Relaxed surfaces of SbTiVO6 (P42nm)

Miller indices refer to the conventional cell with roughly a = 4.6 Å, c = 9.1 Å. A slab's termination, or an adsorbate's site, needn't be the most stable one. Unless it was free, the lattice is the bulk crystal's, which may come from another functional.

A (110) slab with OH added as an adsorbate (HO73Sb12Ti12V12, net moment 1 μB), relaxed in r2SCAN+U with the first 36 atoms held:
110
Lattice="6.5359 0 0 0 18.2895 0 0 0 23.825" pbc="T T F"
O 6.51 1.515 6.166
O 0.023 4.594 6.239
O 6.513 7.581 6.219
O 6.509 10.659 6.165
O 0.023 13.738 6.238
O 6.512 16.726 6.219
Ti 6.482 3.019 7.241
Sb 3.287 4.614 7.198
V 0.005 6.098 7.207
Ti 6.482 12.164 7.24
Sb 3.287 13.758 7.196
V 0.004 15.243 7.208
O 4.47 0.035 7.261
O 2.012 2.699 7.263
O 1.977 6.317 7.31
O 4.539 6.252 7.292
O 4.47 9.18 7.261
O 2.011 11.844 7.262
O 4.539 15.397 7.292
O 1.977 15.462 7.31
Sb 6.524 0.01 7.399
O 4.572 2.907 7.383
O 2.012 9.112 7.354
Sb 6.524 9.155 7.398
O 4.571 12.051 7.382
O 2.012 18.257 7.354
V 3.262 1.542 7.571
Ti 3.247 7.636 7.584
V 3.262 10.687 7.57
Ti 3.246 16.78 7.584
O 6.53 1.505 8.713
O 0.05 4.59 8.672
O 6.482 7.664 8.722
O 6.53 10.649 8.712
O 0.05 13.736 8.671
O 6.482 16.808 8.722
O 3.263 4.566 9.294
O 3.252 13.705 9.261
O 3.289 1.552 9.416
O 3.299 7.632 9.408
O 3.289 10.671 9.441
O 3.281 16.784 9.418
O 1.334 3.067 10.645
O 1.334 12.235 10.646
O 5.22 12.245 10.648
Ti 3.279 12.373 10.582
Sb 3.254 0.04 10.663
V 6.534 1.529 10.659
O 5.235 3.096 10.66
Ti 3.285 3.254 10.653
Sb 0.033 4.581 10.66
O 1.302 6.131 10.655
V 3.28 6.091 10.735
O 5.264 6.101 10.676
Ti 6.532 7.648 10.66
O 1.313 9.117 10.651
Sb 3.27 9.106 10.712
O 5.23 9.134 10.677
V 0.006 10.669 10.65
Sb 0.014 13.732 10.657
V 3.267 15.197 10.666
O 5.239 15.248 10.659
O 1.297 15.273 10.671
Ti 6.513 16.811 10.658
O 1.302 18.238 10.662
O 5.211 18.257 10.669
O 3.279 1.548 11.911
O 3.255 10.728 11.905
O 3.277 16.789 11.918
O 3.244 4.516 12.049
O 3.282 7.637 11.978
O 3.269 13.682 12.019
O 0.002 1.492 12.611
O 0.07 4.552 12.649
O 0.016 7.676 12.587
O 0.023 10.683 12.6
O 6.493 16.794 12.609
O 0.003 13.729 12.652
V 3.278 10.692 13.654
Ti 3.247 16.8 13.738
V 3.265 1.555 13.76
Sb 6.524 0.003 13.924
O 4.574 6.195 13.905
Sb 0.013 9.166 13.892
O 4.502 9.261 13.889
O 4.58 2.867 13.955
O 1.973 6.286 13.999
O 2.057 9.233 13.965
O 2.017 11.88 13.994
O 4.521 11.891 13.979
O 1.984 15.401 14.013
O 4.531 15.4 14.031
O 2.01 18.232 13.991
O 4.477 0 14.063
O 2.006 2.685 14.065
Ti 6.48 3.01 14.077
Sb 3.282 4.65 14.107
V 0.014 6.077 14.091
Ti 3.284 7.644 14.134
Ti 0.006 12.147 14.089
Sb 3.26 13.785 14.077
V 6.521 15.236 14.109
O 0.014 4.602 15.075
O 6.478 7.615 15.076
O 6.531 13.703 15.081
O 6.526 16.692 15.1
O 6.515 1.494 15.16
O 6.528 10.666 15.155
O 3.499 7.711 15.933
H 4.383 7.743 16.322

A (110) slab with OH added as an adsorbate (HO73Sb12Ti12V12, net moment 1 μB), relaxed in r2SCAN+U with the first 36 atoms held:
110
Lattice="6.5359 0 0 0 18.2895 0 0 0 23.825" pbc="T T F"
O 6.51 1.515 6.166
O 0.023 4.594 6.239
O 6.513 7.581 6.219
O 6.509 10.659 6.165
O 0.023 13.738 6.238
O 6.512 16.726 6.219
Ti 6.482 3.019 7.241
Sb 3.287 4.614 7.198
V 0.005 6.098 7.207
Ti 6.482 12.164 7.24
Sb 3.287 13.758 7.196
V 0.004 15.243 7.208
O 4.47 0.035 7.261
O 2.012 2.699 7.263
O 1.977 6.317 7.31
O 4.539 6.252 7.292
O 4.47 9.18 7.261
O 2.011 11.844 7.262
O 4.539 15.397 7.292
O 1.977 15.462 7.31
Sb 6.524 0.01 7.399
O 4.572 2.907 7.383
O 2.012 9.112 7.354
Sb 6.524 9.155 7.398
O 4.571 12.051 7.382
O 2.012 18.257 7.354
V 3.262 1.542 7.571
Ti 3.247 7.636 7.584
V 3.262 10.687 7.57
Ti 3.246 16.78 7.584
O 6.53 1.505 8.713
O 0.05 4.59 8.672
O 6.482 7.664 8.722
O 6.53 10.649 8.712
O 0.05 13.736 8.671
O 6.482 16.808 8.722
O 3.257 4.546 9.295
O 3.257 13.699 9.267
O 3.289 1.564 9.405
O 3.292 7.65 9.408
O 3.288 10.668 9.425
O 3.287 16.796 9.411
O 1.285 0.004 10.614
Sb 3.256 0.046 10.647
O 5.235 0.024 10.616
O 1.293 3.03 10.626
O 5.27 3.06 10.635
Sb 0.031 4.611 10.65
O 1.302 6.133 10.648
V 0.004 10.681 10.645
O 1.336 12.233 10.636
O 5.234 12.255 10.645
Ti 3.287 12.356 10.635
V 6.533 1.558 10.676
Ti 3.285 3.251 10.658
V 3.276 6.101 10.731
O 5.254 6.095 10.653
Ti 6.518 7.683 10.652
O 1.297 9.11 10.652
Sb 3.261 9.137 10.726
O 5.23 9.134 10.667
Sb 0.029 13.729 10.655
V 3.272 15.191 10.653
O 1.299 15.293 10.65
O 5.249 15.255 10.654
Ti 6.514 16.785 10.656
O 3.282 1.563 11.878
O 3.274 10.732 11.888
O 3.287 16.802 11.884
O 3.239 4.486 12.033
O 3.293 7.632 11.958
O 3.255 13.69 12.019
O 6.53 1.45 12.474
O 0.061 4.564 12.633
O 6.506 7.663 12.585
O 0.018 10.692 12.588
O 0.058 13.742 12.638
O 6.485 16.834 12.575
V 3.26 1.559 13.727
V 3.268 10.688 13.727
Ti 3.25 16.783 13.721
O 4.587 2.873 13.897
O 1.961 6.239 13.938
O 4.568 6.167 13.859
O 1.993 9.144 13.907
O 4.505 9.241 13.931
Sb 6.532 9.175 13.872
O 4.581 12.071 13.918
O 2.008 18.263 13.93
Sb 6.525 18.282 13.936
O 4.479 0.036 14.02
O 1.992 2.699 14.001
O 4.547 15.411 13.997
O 1.974 15.476 13.985
Ti 6.485 3.094 14.08
Sb 3.291 4.642 14.146
V 6.527 6.132 14.064
Ti 3.238 7.643 14.088
O 2.02 11.867 14.062
Ti 6.493 12.156 14.063
Sb 3.293 13.75 14.104
V 0.008 15.224 14.108
O 6.521 1.517 15.097
O 6.525 4.579 15.085
O 6.471 7.574 15.069
O 6.504 10.66 15.135
O 0.027 13.753 15.076
O 6.514 16.725 15.104
O 3.433 7.625 15.892
H 4.294 7.703 16.317

A (110) slab with OH added as an adsorbate (HO73Sb12Ti12V12, net moment 1 μB), relaxed in r2SCAN+U with the first 36 atoms held:
110
Lattice="6.5359 0 0 0 18.2895 0 0 0 23.825" pbc="T T F"
O 6.51 1.515 6.166
O 0.023 4.594 6.239
O 6.513 7.581 6.219
O 6.509 10.659 6.165
O 0.023 13.738 6.238
O 6.512 16.726 6.219
Ti 6.482 3.019 7.241
Sb 3.287 4.614 7.198
V 0.005 6.098 7.207
Ti 6.482 12.164 7.24
Sb 3.287 13.758 7.196
V 0.004 15.243 7.208
O 4.47 0.035 7.261
O 2.012 2.699 7.263
O 1.977 6.317 7.31
O 4.539 6.252 7.292
O 4.47 9.18 7.261
O 2.011 11.844 7.262
O 4.539 15.397 7.292
O 1.977 15.462 7.31
Sb 6.524 0.01 7.399
O 4.572 2.907 7.383
O 2.012 9.112 7.354
Sb 6.524 9.155 7.398
O 4.571 12.051 7.382
O 2.012 18.257 7.354
V 3.262 1.542 7.571
Ti 3.247 7.636 7.584
V 3.262 10.687 7.57
Ti 3.246 16.78 7.584
O 6.53 1.505 8.713
O 0.05 4.59 8.672
O 6.482 7.664 8.722
O 6.53 10.649 8.712
O 0.05 13.736 8.671
O 6.482 16.808 8.722
O 3.259 4.562 9.289
O 3.254 13.693 9.271
O 3.286 1.551 9.421
O 3.292 7.643 9.413
O 3.285 10.669 9.429
O 3.284 16.787 9.416
V 6.534 1.532 10.649
O 1.33 3.069 10.648
Ti 3.286 3.245 10.64
Sb 0.033 4.589 10.649
Ti 6.519 7.664 10.645
V 0.003 10.674 10.646
O 1.333 12.228 10.647
Ti 3.284 12.354 10.633
Sb 3.254 0.032 10.668
O 5.238 3.1 10.66
O 1.3 6.132 10.661
V 3.278 6.086 10.719
O 5.258 6.093 10.665
O 1.302 9.1 10.662
Sb 3.262 9.134 10.72
O 5.227 9.127 10.667
O 5.23 12.25 10.65
Sb 0.026 13.728 10.659
V 3.269 15.187 10.661
O 5.246 15.245 10.665
O 1.298 15.28 10.666
Ti 6.511 16.801 10.658
O 1.301 18.247 10.67
O 5.213 18.267 10.671
O 3.286 1.553 11.918
O 3.272 10.719 11.9
O 3.283 16.784 11.916
O 3.24 4.5 12.043
O 3.299 7.631 11.969
O 3.253 13.684 12.03
O 6.535 1.509 12.631
O 6.491 7.66 12.586
O 0.002 10.673 12.597
O 6.478 16.804 12.606
O 0.068 4.548 12.65
O 0.048 13.723 12.653
V 3.261 10.693 13.736
Ti 3.245 16.774 13.743
V 3.258 1.538 13.76
O 4.645 6.135 13.803
O 1.886 6.239 13.851
O 1.973 9.123 13.937
Sb 6.5 9.152 13.869
O 4.567 12.051 13.94
Sb 6.523 18.272 13.938
O 4.582 2.907 13.952
Ti 6.474 2.965 14.035
Ti 3.189 7.665 14.025
O 4.477 9.209 13.959
O 4.537 15.401 14.031
O 1.969 15.468 14.013
O 2.009 18.264 13.976
O 4.469 0.041 14.07
O 2.018 2.715 14.091
Sb 3.279 4.62 14.088
V 6.503 6.054 14.074
O 2.004 11.851 14.071
Ti 6.483 12.146 14.071
Sb 3.278 13.75 14.101
V 6.535 15.223 14.122
O 0.009 4.679 15.079
O 6.469 7.506 15.061
O 6.49 10.627 15.137
O 0.019 13.735 15.085
O 6.509 16.72 15.121
O 6.511 1.513 15.153
O 3.427 7.448 15.816
H 4.29 7.483 16.244

A (110) slab with OH added as an adsorbate (HO73Sb12Ti12V12, net moment 1 μB), relaxed in r2SCAN+U with the first 36 atoms held:
110
Lattice="6.5359 0 0 0 18.2895 0 0 0 23.825" pbc="T T F"
O 6.51 1.515 6.166
O 0.023 4.594 6.239
O 6.513 7.581 6.219
O 6.509 10.659 6.165
O 0.023 13.738 6.238
O 6.512 16.726 6.219
Ti 6.482 3.019 7.241
Sb 3.287 4.614 7.198
V 0.005 6.098 7.207
Ti 6.482 12.164 7.24
Sb 3.287 13.758 7.196
V 0.004 15.243 7.208
O 4.47 0.035 7.261
O 2.012 2.699 7.263
O 1.977 6.317 7.31
O 4.539 6.252 7.292
O 4.47 9.18 7.261
O 2.011 11.844 7.262
O 4.539 15.397 7.292
O 1.977 15.462 7.31
Sb 6.524 0.01 7.399
O 4.572 2.907 7.383
O 2.012 9.112 7.354
Sb 6.524 9.155 7.398
O 4.571 12.051 7.382
O 2.012 18.257 7.354
V 3.262 1.542 7.571
Ti 3.247 7.636 7.584
V 3.262 10.687 7.57
Ti 3.246 16.78 7.584
O 6.53 1.505 8.713
O 0.05 4.59 8.672
O 6.482 7.664 8.722
O 6.53 10.649 8.712
O 0.05 13.736 8.671
O 6.482 16.808 8.722
O 3.258 4.571 9.291
O 3.256 13.676 9.27
O 3.288 1.547 9.412
O 3.293 7.662 9.407
O 3.29 10.677 9.417
O 3.286 16.783 9.412
O 1.332 3.065 10.64
O 1.295 6.139 10.646
O 5.26 6.099 10.65
O 1.275 9.159 10.615
O 5.254 9.183 10.627
O 1.302 12.186 10.615
O 5.265 12.207 10.625
Ti 3.284 12.356 10.637
Sb 0.028 13.741 10.648
Sb 3.255 0.036 10.662
V 6.534 1.528 10.658
O 5.233 3.095 10.651
Ti 3.285 3.253 10.657
Sb 0.031 4.573 10.655
V 3.277 6.101 10.717
Ti 6.52 7.618 10.654
Sb 3.261 9.147 10.715
V 0.002 10.673 10.659
V 3.271 15.186 10.656
O 5.244 15.235 10.657
O 1.305 15.271 10.652
Ti 6.514 16.819 10.659
O 1.302 18.237 10.655
O 5.214 18.256 10.662
O 3.281 1.55 11.901
O 3.298 7.648 11.94
O 3.274 10.744 11.866
O 3.282 16.779 11.9
O 3.24 4.519 12.035
O 3.253 13.662 12.011
O 0.015 10.655 12.47
O 6.533 1.499 12.604
O 0.059 4.562 12.636
O 6.501 7.685 12.554
O 0.06 13.735 12.632
O 6.494 16.801 12.602
V 3.271 10.694 13.704
Ti 3.251 16.775 13.729
V 3.261 1.548 13.754
Sb 6.526 0.016 13.92
O 4.575 2.88 13.941
O 4.556 6.194 13.883
Sb 6.535 9.15 13.882
O 1.992 9.165 13.861
O 4.51 9.264 13.877
O 4.592 12.068 13.877
O 1.954 6.279 13.954
O 2.011 11.881 14.009
O 1.985 15.441 13.998
O 4.55 15.388 13.998
O 2.011 18.237 13.971
O 4.481 0.01 14.054
O 2.002 2.681 14.053
Ti 6.47 3.011 14.076
Sb 3.276 4.652 14.108
V 6.529 6.07 14.074
Ti 3.242 7.655 14.095
Ti 6.503 12.225 14.061
Sb 3.301 13.741 14.135
V 0.01 15.272 14.101
O 0.004 4.598 15.068
O 6.46 7.594 15.059
O 6.514 10.673 15.07
O 0.019 13.736 15.081
O 6.52 16.712 15.103
O 6.511 1.503 15.161
O 3.446 7.722 15.895
H 4.327 7.742 16.287

A (110) slab with O added as an adsorbate (O73Sb12Ti12V12), relaxed in r2SCAN+U with the first 36 atoms held:
109
Lattice="6.5359 0 0 0 18.2895 0 0 0 23.825" pbc="T T F"
O 6.51 1.515 6.166
O 0.023 4.594 6.239
O 6.513 7.581 6.219
O 6.509 10.659 6.165
O 0.023 13.738 6.238
O 6.512 16.726 6.219
Ti 6.482 3.019 7.241
Sb 3.287 4.614 7.198
V 0.005 6.098 7.207
Ti 6.482 12.164 7.24
Sb 3.287 13.758 7.196
V 0.004 15.243 7.208
O 4.47 0.035 7.261
O 2.012 2.699 7.263
O 1.977 6.317 7.31
O 4.539 6.252 7.292
O 4.47 9.18 7.261
O 2.011 11.844 7.262
O 4.539 15.397 7.292
O 1.977 15.462 7.31
Sb 6.524 0.01 7.399
O 4.572 2.907 7.383
O 2.012 9.112 7.354
Sb 6.524 9.155 7.398
O 4.571 12.051 7.382
O 2.012 18.257 7.354
V 3.262 1.542 7.571
Ti 3.247 7.636 7.584
V 3.262 10.687 7.57
Ti 3.246 16.78 7.584
O 6.53 1.505 8.713
O 0.05 4.59 8.672
O 6.482 7.664 8.722
O 6.53 10.649 8.712
O 0.05 13.736 8.671
O 6.482 16.808 8.722
O 3.249 13.708 9.226
O 3.255 4.56 9.268
O 3.285 7.651 9.427
O 3.296 10.661 9.4
O 3.287 16.781 9.42
O 3.285 1.536 9.452
Ti 3.279 3.238 10.584
V 6.534 10.691 10.644
O 1.306 12.212 10.644
O 5.247 12.229 10.641
Ti 3.277 12.429 10.648
Sb 0.017 13.719 10.647
Ti 6.525 16.769 10.645
V 0.002 1.52 10.654
O 1.336 3.087 10.662
O 5.22 3.101 10.66
Sb 0.017 4.593 10.661
O 1.299 6.132 10.676
V 3.27 6.074 10.67
O 5.246 6.111 10.676
Ti 6.522 7.684 10.658
O 1.303 9.106 10.681
O 5.222 9.117 10.699
Sb 3.26 9.209 10.684
V 3.271 15.196 10.7
O 1.276 15.28 10.665
O 5.267 15.258 10.663
O 1.309 18.264 10.669
Sb 3.263 18.253 10.712
O 5.22 18.278 10.686
O 3.268 1.57 11.949
O 3.27 7.667 11.936
O 3.267 10.732 11.931
O 3.27 13.69 11.866
O 3.271 4.56 12.018
O 3.273 16.801 12.01
O 0.007 1.516 12.621
O 6.53 7.655 12.627
O 6.535 10.677 12.641
O 6.53 16.821 12.598
O 0.014 4.572 12.664
O 0.008 13.69 12.663
V 3.273 1.577 13.691
Ti 3.273 7.762 13.753
V 3.267 10.93 13.783
O 1.903 15.217 13.837
O 4.639 15.216 13.837
Sb 0.001 9.151 13.938
Sb 0.006 18.283 13.908
O 2.048 0.068 14.022
O 4.497 0.074 14.029
O 2.02 2.729 14.02
O 4.524 2.732 14.01
O 2.001 6.301 14.043
O 4.541 6.296 14.043
O 2.028 9.178 14.012
O 4.509 9.181 14.025
Ti 3.278 16.856 14.01
Ti 0.009 2.997 14.097
Sb 3.268 4.724 14.063
V 0.004 6.106 14.124
O 1.957 11.997 14.133
O 4.584 12.008 14.135
Ti 6.528 12.11 14.056
V 0.008 15.138 14.063
Sb 3.274 14.266 14.979
O 0.004 16.636 15.038
O 0.006 4.559 15.082
O 0.003 7.557 15.123
O 0.004 13.833 15.133
O 0.003 1.495 15.163
O 0.004 10.643 15.18
O 3.27 16.195 15.673

A (110) slab with O added as an adsorbate (O73Sb12Ti12V12, net moment 2 μB), relaxed in r2SCAN+U with the first 36 atoms held:
109
Lattice="6.5359 0 0 0 18.2895 0 0 0 23.825" pbc="T T F"
O 6.51 1.515 6.166
O 0.023 4.594 6.239
O 6.513 7.581 6.219
O 6.509 10.659 6.165
O 0.023 13.738 6.238
O 6.512 16.726 6.219
Ti 6.482 3.019 7.241
Sb 3.287 4.614 7.198
V 0.005 6.098 7.207
Ti 6.482 12.164 7.24
Sb 3.287 13.758 7.196
V 0.004 15.243 7.208
O 4.47 0.035 7.261
O 2.012 2.699 7.263
O 1.977 6.317 7.31
O 4.539 6.252 7.292
O 4.47 9.18 7.261
O 2.011 11.844 7.262
O 4.539 15.397 7.292
O 1.977 15.462 7.31
Sb 6.524 0.01 7.399
O 4.572 2.907 7.383
O 2.012 9.112 7.354
Sb 6.524 9.155 7.398
O 4.571 12.051 7.382
O 2.012 18.257 7.354
V 3.262 1.542 7.571
Ti 3.247 7.636 7.584
V 3.262 10.687 7.57
Ti 3.246 16.78 7.584
O 6.53 1.505 8.713
O 0.05 4.59 8.672
O 6.482 7.664 8.722
O 6.53 10.649 8.712
O 0.05 13.736 8.671
O 6.482 16.808 8.722
O 3.248 13.704 9.227
O 3.256 4.565 9.264
O 3.286 1.536 9.45
O 3.287 7.658 9.421
O 3.301 10.666 9.383
O 3.289 16.793 9.412
Ti 3.28 3.239 10.586
O 1.289 9.15 10.622
O 5.242 9.162 10.64
O 1.27 12.178 10.613
O 5.285 12.194 10.613
Ti 3.276 12.413 10.641
V 0.002 1.532 10.655
O 1.336 3.097 10.655
O 5.221 3.112 10.654
Sb 0.019 4.598 10.657
O 1.301 6.145 10.663
V 3.272 6.076 10.665
O 5.248 6.124 10.665
Ti 6.526 7.678 10.659
Sb 3.263 9.216 10.667
V 6.534 10.733 10.666
Sb 0.018 13.754 10.656
V 3.271 15.216 10.697
O 1.284 15.288 10.659
O 5.261 15.266 10.658
Ti 6.525 16.804 10.655
O 1.306 18.275 10.66
Sb 3.264 18.257 10.72
O 5.224 18.287 10.679
O 3.272 13.655 11.837
O 3.268 1.586 11.934
O 3.272 7.683 11.909
O 3.268 10.738 11.887
O 3.27 4.569 12.009
O 3.272 16.801 11.997
O 0.003 10.616 12.476
O 0.007 1.543 12.614
O 6.533 7.688 12.599
O 0.011 13.714 12.645
O 6.532 16.846 12.599
O 0.016 4.597 12.65
V 3.273 1.582 13.682
Ti 3.273 7.78 13.736
V 3.271 10.962 13.749
Sb 0.004 0.034 13.915
Sb 0.003 9.188 13.925
O 1.967 15.229 13.915
O 4.574 15.226 13.916
O 2.05 0.094 14
O 4.493 0.098 14.005
O 2.021 2.749 14.002
O 4.524 2.754 13.995
O 2.001 6.315 14.018
O 4.542 6.309 14.017
O 2.027 9.185 13.967
O 4.516 9.187 13.973
O 1.943 11.999 14.039
O 4.6 12 14.042
Ti 0.005 3.025 14.093
Sb 3.269 4.731 14.064
V 0.004 6.131 14.107
Ti 0.002 12.283 14.115
V 0.003 15.249 14.056
Ti 3.274 16.828 14.064
O 0.005 4.589 15.072
O 0.002 7.581 15.096
O 0.006 10.672 15.123
O 0.002 16.721 15.061
O 0.004 1.54 15.165
O 0.004 13.754 15.151
Sb 3.268 14.345 15.151
O 3.271 16.306 15.772

A (110) slab with O added as an adsorbate (O73Sb12Ti12V12), relaxed in r2SCAN+U with the first 36 atoms held:
109
Lattice="6.5359 0 0 0 18.2895 0 0 0 23.825" pbc="T T F"
O 6.51 1.515 6.166
O 0.023 4.594 6.239
O 6.513 7.581 6.219
O 6.509 10.659 6.165
O 0.023 13.738 6.238
O 6.512 16.726 6.219
Ti 6.482 3.019 7.241
Sb 3.287 4.614 7.198
V 0.005 6.098 7.207
Ti 6.482 12.164 7.24
Sb 3.287 13.758 7.196
V 0.004 15.243 7.208
O 4.47 0.035 7.261
O 2.012 2.699 7.263
O 1.977 6.317 7.31
O 4.539 6.252 7.292
O 4.47 9.18 7.261
O 2.011 11.844 7.262
O 4.539 15.397 7.292
O 1.977 15.462 7.31
Sb 6.524 0.01 7.399
O 4.572 2.907 7.383
O 2.012 9.112 7.354
Sb 6.524 9.155 7.398
O 4.571 12.051 7.382
O 2.012 18.257 7.354
V 3.262 1.542 7.571
Ti 3.247 7.636 7.584
V 3.262 10.687 7.57
Ti 3.246 16.78 7.584
O 6.53 1.505 8.713
O 0.05 4.59 8.672
O 6.482 7.664 8.722
O 6.53 10.649 8.712
O 0.05 13.736 8.671
O 6.482 16.808 8.722
O 3.259 4.541 9.275
O 3.246 13.742 9.26
O 3.283 1.511 9.433
O 3.29 7.652 9.42
O 3.295 10.671 9.403
O 3.281 16.775 9.421
Ti 3.283 3.216 10.641
O 1.32 12.228 10.643
O 5.236 12.238 10.634
Ti 3.277 12.383 10.645
Sb 0.013 13.727 10.644
O 5.213 15.249 10.62
O 1.328 15.271 10.631
Ti 6.508 16.834 10.643
V 6.534 1.532 10.658
O 1.334 3.075 10.656
O 5.232 3.098 10.658
Sb 0.027 4.587 10.663
O 1.305 6.133 10.66
V 3.275 6.054 10.664
O 5.252 6.106 10.67
Ti 6.526 7.664 10.667
O 1.308 9.114 10.671
O 5.224 9.126 10.686
Sb 3.265 9.191 10.687
V 0.001 10.68 10.65
V 3.26 15.193 10.695
O 1.293 18.236 10.666
Sb 3.252 18.271 10.722
O 5.217 18.254 10.676
O 3.287 13.756 11.804
O 3.276 1.548 11.908
O 3.278 7.653 11.922
O 3.269 10.742 11.914
O 3.269 16.702 11.936
O 3.263 4.548 12.027
O 6.531 1.485 12.601
O 6.53 7.659 12.605
O 0.002 10.674 12.637
O 0.002 13.709 12.63
O 6.494 16.757 12.572
O 0.052 4.574 12.653
V 3.265 1.573 13.747
Ti 3.274 7.727 13.752
V 3.271 10.914 13.778
O 1.908 15.177 13.842
Sb 0.003 9.136 13.939
O 4.615 15.159 13.858
O 1.992 18.244 13.93
Sb 6.52 18.255 13.887
O 4.492 0.01 13.993
O 4.571 2.869 13.964
O 2 6.339 14.03
O 4.552 6.286 14.025
O 2.034 9.188 13.989
O 4.51 9.195 14.009
Ti 3.238 16.829 14.019
O 2 2.698 14.051
Ti 6.487 2.987 14.086
Sb 3.285 4.684 14.105
V 0.022 6.087 14.121
O 1.962 11.998 14.105
O 4.587 12.003 14.114
Ti 6.531 12.082 14.067
V 6.512 15.113 14.054
Sb 3.246 14.259 15.038
O 6.521 16.591 15.018
O 6.513 1.452 15.139
O 0.027 4.573 15.078
O 6.532 7.57 15.118
O 0.004 13.804 15.121
O 0.011 10.64 15.185
O 3.253 16.198 15.692

A (110) slab with O added as an adsorbate (O73Sb12Ti12V12), relaxed in r2SCAN+U with the first 36 atoms held:
109
Lattice="6.5359 0 0 0 18.2895 0 0 0 23.825" pbc="T T F"
O 6.51 1.515 6.166
O 0.023 4.594 6.239
O 6.513 7.581 6.219
O 6.509 10.659 6.165
O 0.023 13.738 6.238
O 6.512 16.726 6.219
Ti 6.482 3.019 7.241
Sb 3.287 4.614 7.198
V 0.005 6.098 7.207
Ti 6.482 12.164 7.24
Sb 3.287 13.758 7.196
V 0.004 15.243 7.208
O 4.47 0.035 7.261
O 2.012 2.699 7.263
O 1.977 6.317 7.31
O 4.539 6.252 7.292
O 4.47 9.18 7.261
O 2.011 11.844 7.262
O 4.539 15.397 7.292
O 1.977 15.462 7.31
Sb 6.524 0.01 7.399
O 4.572 2.907 7.383
O 2.012 9.112 7.354
Sb 6.524 9.155 7.398
O 4.571 12.051 7.382
O 2.012 18.257 7.354
V 3.262 1.542 7.571
Ti 3.247 7.636 7.584
V 3.262 10.687 7.57
Ti 3.246 16.78 7.584
O 6.53 1.505 8.713
O 0.05 4.59 8.672
O 6.482 7.664 8.722
O 6.53 10.649 8.712
O 0.05 13.736 8.671
O 6.482 16.808 8.722
O 3.245 13.701 9.226
O 3.259 4.551 9.271
O 3.284 1.53 9.435
O 3.291 7.663 9.42
O 3.3 10.666 9.387
O 3.282 16.804 9.419
Ti 3.285 3.22 10.636
O 1.285 9.165 10.633
O 5.249 9.178 10.649
V 0 10.721 10.647
O 1.271 12.171 10.605
O 5.284 12.186 10.603
Ti 3.277 12.413 10.635
Sb 0.017 13.749 10.641
Ti 6.513 16.809 10.643
V 6.535 1.53 10.655
O 1.335 3.088 10.655
O 5.231 3.111 10.657
Sb 0.028 4.59 10.658
V 3.275 6.065 10.658
O 5.254 6.121 10.663
O 1.303 6.15 10.651
Ti 6.527 7.654 10.658
Sb 3.265 9.212 10.671
V 3.268 15.213 10.683
O 1.281 15.279 10.663
O 5.256 15.251 10.65
O 1.293 18.249 10.676
Sb 3.255 18.284 10.733
O 5.222 18.268 10.682
O 3.271 13.65 11.842
O 3.276 1.581 11.915
O 3.279 7.678 11.9
O 3.269 10.747 11.893
O 3.262 4.574 12.019
O 3.279 16.788 11.994
O 0.004 10.66 12.512
O 6.529 1.524 12.608
O 0.053 4.602 12.645
O 6.529 7.693 12.583
O 0.004 13.66 12.625
O 6.491 16.795 12.614
Ti 3.274 7.752 13.735
V 3.272 10.931 13.746
V 3.263 1.614 13.753
O 1.881 15.228 13.817
O 4.639 15.194 13.829
Sb 6.512 0.016 13.897
Sb 0.004 9.166 13.921
O 1.982 0.012 13.977
O 4.485 0.07 14.035
O 4.573 2.923 13.957
O 4.554 6.32 14.008
O 1.995 6.374 14.008
O 2.032 9.213 13.954
O 4.513 9.219 13.97
O 1.945 12.001 14.05
Ti 6.534 12.197 14.038
Ti 3.227 16.893 13.984
O 2 2.752 14.053
Ti 6.484 3.027 14.077
Sb 3.284 4.71 14.092
V 0.022 6.117 14.113
O 4.601 12.004 14.054
V 6.502 15.201 14.063
Sb 3.238 14.292 14.979
O 6.508 1.508 15.145
O 0.028 4.624 15.074
O 6.532 7.609 15.104
O 0.009 10.684 15.107
O 0.005 13.835 15.105
O 6.512 16.638 15.054
O 3.264 16.195 15.652
